Relaxed structures: V5Al2C3

Shear strain was applied to V5Al2C3 between [1-100] and [11-20]. The strain is the decrease of the right angle between them, in hundredths of a radian. Indices refer to the conventional cell of the ordered crystal (R-3m). Only the atoms relaxed in the strained cells.

V5Al2C3 (R-3m), relaxed in PBEsol:
{"group": "R-3m", "cell": {"a": 2.886, "c": 46.161}, "sites": [["Al", "6c", 0, 0, 0.0962], ["C", "3b", 0, 0, 0.5], ["C", "6c", 0, 0, 0.3598], ["V", "3a", 0, 0, 0], ["V", "6c", 0, 0, 0.1906], ["V", "6c", 0, 0, 0.2837]]}

V5Al2C3 (R-3m), relaxed in HSE06:
{"group": "R-3m", "cell": {"a": 2.877, "c": 46.059}, "sites": [["Al", "6c", 0, 0, 0.0961], ["C", "3b", 0, 0, 0.5], ["C", "6c", 0, 0, 0.3599], ["V", "3a", 0, 0, 0], ["V", "6c", 0, 0, 0.1908], ["V", "6c", 0, 0, 0.2836]]}

V5Al2C3 (R-3m), +1.5% shear strain between [1-100] and [11-20], relaxed in r2SCAN:
{"group": "P-1", "cell": {"a": 2.879, "b": 2.898, "c": 15.57, "alpha": 84.71, "beta": 84.72, "gamma": 60.65}, "sites": [["Al", "2i", 0.0964, 0.1019, 0.7114], ["C", "1h", 0.5, 0.5, 0.5], ["C", "2i", 0.36, 0.3607, 0.9202], ["V", "1a", 0, 0, 0], ["V", "2i", 0.1907, 0.1896, 0.4277], ["V", "2i", 0.2836, 0.2814, 0.1492]]}

V5Al2C3 (R-3m), +1.5% shear strain between [1-100] and [11-20], relaxed in PBEsol:
{"group": "P-1", "cell": {"a": 2.867, "b": 2.886, "c": 15.476, "alpha": 84.7, "beta": 84.71, "gamma": 60.65}, "sites": [["Al", "2i", 0.0964, 0.1021, 0.7113], ["C", "1h", 0.5, 0.5, 0.5], ["C", "2i", 0.3599, 0.3609, 0.9205], ["V", "1a", 0, 0, 0], ["V", "2i", 0.1905, 0.1892, 0.4282], ["V", "2i", 0.2836, 0.2809, 0.149]]}

V5Al2C3 (R-3m), +1.5% shear strain between [1-100] and [11-20], relaxed in HSE06:
{"group": "P-1", "cell": {"a": 2.859, "b": 2.878, "c": 15.442, "alpha": 84.7, "beta": 84.71, "gamma": 60.65}, "sites": [["Al", "2i", 0.0963, 0.1018, 0.7115], ["C", "1h", 0.5, 0.5, 0.5], ["C", "2i", 0.36, 0.3607, 0.9202], ["V", "1a", 0, 0, 0], ["V", "2i", 0.1907, 0.1896, 0.4276], ["V", "2i", 0.2835, 0.2816, 0.1491]]}

V5Al2C3 (R-3m), +3% shear strain between [1-100] and [11-20], relaxed in r2SCAN:
{"group": "P-1", "cell": {"a": 2.86, "b": 2.898, "c": 15.569, "alpha": 84.75, "beta": 84.78, "gamma": 61.29}, "sites": [["Al", "2i", 0.0969, 0.1075, 0.7114], ["C", "1h", 0.5, 0.5, 0.5], ["C", "2i", 0.3601, 0.3614, 0.9202], ["V", "1a", 0, 0, 0], ["V", "2i", 0.1906, 0.1883, 0.4276], ["V", "2i", 0.2834, 0.2793, 0.1492]]}

V5Al2C3 (R-3m), +3% shear strain between [1-100] and [11-20], relaxed in PBEsol:
{"group": "P-1", "cell": {"a": 2.849, "b": 2.886, "c": 15.475, "alpha": 84.74, "beta": 84.77, "gamma": 61.29}, "sites": [["Al", "2i", 0.0969, 0.1078, 0.7113], ["C", "1h", 0.5, 0.5, 0.5], ["C", "2i", 0.36, 0.362, 0.9205], ["V", "1a", 0, 0, 0], ["V", "2i", 0.1904, 0.1879, 0.4282], ["V", "2i", 0.2835, 0.2782, 0.149]]}

V5Al2C3 (R-3m), +3% shear strain between [1-100] and [11-20], relaxed in HSE06:
{"group": "P-1", "cell": {"a": 2.84, "b": 2.878, "c": 15.441, "alpha": 84.75, "beta": 84.77, "gamma": 61.29}, "sites": [["Al", "2i", 0.0969, 0.1075, 0.7116], ["C", "1h", 0.5, 0.5, 0.5], ["C", "2i", 0.3601, 0.3614, 0.9202], ["V", "1a", 0, 0, 0], ["V", "2i", 0.1904, 0.1883, 0.4275], ["V", "2i", 0.2833, 0.2796, 0.1492]]}

V5Al2C3 (R-3m), +4.5% shear strain between [1-100] and [11-20], relaxed in r2SCAN:
{"group": "P-1", "cell": {"a": 2.841, "b": 2.898, "c": 15.567, "alpha": 84.8, "beta": 84.83, "gamma": 61.95}, "sites": [["Al", "2i", 0.0978, 0.1129, 0.7114], ["C", "1h", 0.5, 0.5, 0.5], ["C", "2i", 0.3603, 0.3621, 0.9201], ["V", "1a", 0, 0, 0], ["V", "2i", 0.1904, 0.1871, 0.4276], ["V", "2i", 0.2832, 0.2771, 0.1492]]}

V5Al2C3 (R-3m), +4.5% shear strain between [1-100] and [11-20], relaxed in PBEsol:
{"group": "P-1", "cell": {"a": 2.83, "b": 2.887, "c": 15.474, "alpha": 84.79, "beta": 84.82, "gamma": 61.95}, "sites": [["Al", "2i", 0.0977, 0.1134, 0.7113], ["C", "1h", 0.5, 0.5, 0.5], ["C", "2i", 0.3602, 0.363, 0.9204], ["V", "1a", 0, 0, 0], ["V", "2i", 0.1902, 0.1866, 0.4281], ["V", "2i", 0.2833, 0.2755, 0.149]]}

V5Al2C3 (R-3m), +4.5% shear strain between [1-100] and [11-20], relaxed in HSE06:
{"group": "P-1", "cell": {"a": 2.822, "b": 2.878, "c": 15.44, "alpha": 84.79, "beta": 84.83, "gamma": 61.95}, "sites": [["Al", "2i", 0.0978, 0.1129, 0.7116], ["C", "1h", 0.5, 0.5, 0.5], ["C", "2i", 0.3603, 0.3621, 0.9202], ["V", "1a", 0, 0, 0], ["V", "2i", 0.19, 0.187, 0.4275], ["V", "2i", 0.2829, 0.2778, 0.1492]]}
